Relaxed structures: P42/mnm RuO2(100) on P63/mmc Tm(0001)

4 cells of RuO2(100) on 5 of Tm(0001), with [001] along [1-100]; the film is strained by −0.8% and −1.2% in the plane and +1.1% along its normal. The learned potential PET-MAD placed the film on the substrate, for up to three pairs of terminations. DFT then relaxed up to 6 Å on each side of the interface, with the rest of the substrate held and the rest of the film rigid, and the same atoms of each slab alone.

The interface (48 O, 24 Ru and 25 Tm atoms), relaxed in r2SCAN+rVV10:
97
Lattice="0 6.1451 0 -8.8697 -3.0725 0 0 0 40.32" pbc="T T F"
Tm -7.095 -2.062 6.973
Tm -5.321 1.011 6.973
Tm -1.773 1.011 6.973
Tm -3.547 4.083 6.973
Tm 0.001 4.083 6.973
Tm -5.321 -1.027 9.759
Tm -7.095 2.046 9.759
Tm -3.547 2.046 9.759
Tm 0.001 2.046 9.759
Tm -1.773 5.118 9.759
Tm -7.096 -2.048 12.658
Tm -5.322 1.024 12.658
Tm -1.774 1.024 12.658
Tm -3.548 4.097 12.658
Tm 0 4.097 12.658
Tm -7.032 2.024 15.207
Tm -1.863 5.147 15.241
Tm -8.855 -1.16 15.401
Tm -3.49 2.127 15.475
Tm -5.339 -1.005 15.691
Tm -0.145 4.33 17.922
Tm -1.792 1.32 18.541
Tm -5.587 1.961 18.583
O -1.513 5.514 19.049
O -7.435 1.213 19.231
Tm -3.14 4.138 19.232
O -1.167 3.08 19.567
O -5.357 3.807 19.629
Tm -6.95 -0.802 19.99
Ru -0.212 4.74 20.662
Ru -4.505 -0.585 20.857
Ru -0.35 1.39 20.949
Ru -4.599 2.14 21.041
O -3.406 3.64 21.361
O -8.057 3.146 21.513
O -8.166 0.146 21.585
O -3.63 0.685 21.824
O -6.028 -1.237 22.005
O -6.081 1.72 22.121
O -1.459 5.019 22.166
O -1.531 1.98 22.284
Ru -6.844 0.252 23.116
Ru -6.765 3.313 23.064
Ru -2.302 3.529 23.089
Ru -2.296 0.432 23.162
O -7.663 -1.297 23.958
O -7.664 1.822 23.977
O -3.183 1.972 24.007
O -3.219 5.014 23.968
O -5.45 0.334 24.439
O -5.426 3.409 24.428
O -0.969 0.335 24.494
O -0.996 3.427 24.482
Ru -4.587 -1.191 25.343
Ru -4.579 1.881 25.343
Ru -0.133 1.874 25.366
Ru -0.135 4.946 25.366
O -8.155 -2.731 26.255
O -8.155 0.341 26.255
O -3.72 0.341 26.255
O -3.72 3.414 26.255
O -5.939 -1.192 26.706
O -5.939 1.881 26.706
O -1.504 1.881 26.706
O -1.504 4.954 26.706
Ru -6.778 0.335 27.612
Ru -2.344 0.335 27.612
Ru -6.778 3.407 27.612
Ru -2.344 3.407 27.612
O -7.636 -1.201 28.493
O -7.636 1.871 28.493
O -3.201 1.871 28.493
O -3.201 4.944 28.493
O -5.418 0.338 28.994
O -0.983 0.338 28.994
O -5.418 3.41 28.994
O -0.983 3.41 28.994
Ru -4.549 -1.198 29.881
Ru -4.549 1.874 29.881
Ru -0.115 1.874 29.881
Ru -0.115 4.947 29.881
O -8.114 -2.735 30.762
O -8.114 0.338 30.762
O -3.679 0.338 30.762
O -3.679 3.41 30.762
O -5.871 -1.2 31.296
O -5.871 1.872 31.296
O -1.436 1.872 31.296
O -1.436 4.945 31.296
Ru -6.846 0.333 32.149
Ru -2.411 0.333 32.149
Ru -6.846 3.406 32.149
Ru -2.411 3.406 32.149
O -7.418 -1.204 33.09
O -7.418 1.869 33.09
O -2.983 1.869 33.09
O -2.983 4.941 33.09

The strained slab of P42/mnm RuO2(100) alone (48 O and 24 Ru atoms), relaxed in r2SCAN+rVV10:
72
Lattice="0 6.1451 0 -8.8697 -3.0725 0 0 0 26.88" pbc="T T F"
O -5.217 0.327 6.815
O -0.782 0.328 6.815
O -5.217 3.4 6.815
O -0.782 3.4 6.815
Ru -4.675 -1.208 7.779
Ru -4.675 1.865 7.779
Ru -0.24 1.865 7.779
Ru -0.24 4.937 7.779
O -8.128 -2.744 8.627
O -8.128 0.328 8.627
O -3.693 0.328 8.627
O -3.693 3.401 8.627
O -5.94 -1.208 9.171
O -5.94 1.865 9.171
O -1.505 1.865 9.171
O -1.505 4.937 9.171
Ru -6.815 0.328 10.045
Ru -2.38 0.328 10.045
Ru -6.815 3.401 10.045
Ru -2.38 3.401 10.045
O -7.697 -1.208 10.925
O -7.697 1.865 10.925
O -3.262 1.865 10.925
O -3.262 4.937 10.925
O -5.481 0.328 11.432
O -1.047 0.328 11.432
O -5.481 3.401 11.432
O -1.047 3.401 11.432
Ru -4.621 -1.207 12.317
Ru -4.621 1.865 12.317
Ru -0.186 1.865 12.317
Ru -0.186 4.938 12.317
O -8.197 -2.745 13.212
O -8.197 0.328 13.212
O -3.762 0.328 13.212
O -3.762 3.401 13.212
O -5.981 -1.205 13.663
O -5.981 1.868 13.663
O -1.546 1.868 13.663
O -1.546 4.94 13.663
Ru -6.82 0.322 14.569
Ru -2.386 0.322 14.569
Ru -6.82 3.394 14.569
Ru -2.386 3.394 14.569
O -7.678 -1.215 15.45
O -7.678 1.858 15.45
O -3.243 1.858 15.45
O -3.243 4.931 15.45
O -5.46 0.325 15.951
O -1.025 0.325 15.951
O -5.46 3.397 15.951
O -1.025 3.397 15.951
Ru -4.591 -1.212 16.838
Ru -4.591 1.861 16.838
Ru -0.156 1.861 16.838
Ru -0.156 4.933 16.838
O -8.156 -2.748 17.719
O -8.156 0.325 17.719
O -3.721 0.325 17.719
O -3.721 3.397 17.719
O -5.913 -1.214 18.253
O -5.913 1.859 18.253
O -1.478 1.859 18.253
O -1.478 4.931 18.253
Ru -6.887 0.32 19.106
Ru -2.453 0.32 19.106
Ru -6.887 3.392 19.106
Ru -2.453 3.392 19.106
O -7.46 -1.217 20.047
O -7.46 1.856 20.047
O -3.025 1.856 20.047
O -3.025 4.928 20.047
